Relaxed crystal structures

CdZnSn2Sb4 (I-4), relaxed in r2SCAN+rVV10:
{"group": "I-4", "cell": {"a": 6.395, "c": 12.79}, "sites": [["Cd", "2a", 0, 0, 0], ["Zn", "2c", 0, 0.5, 0.25], ["Sn", "2b", 0, 0, 0.5], ["Sn", "2d", 0, 0.5, 0.75], ["Sb", "8g", 0.2356, 0.2612, 0.1295]]}
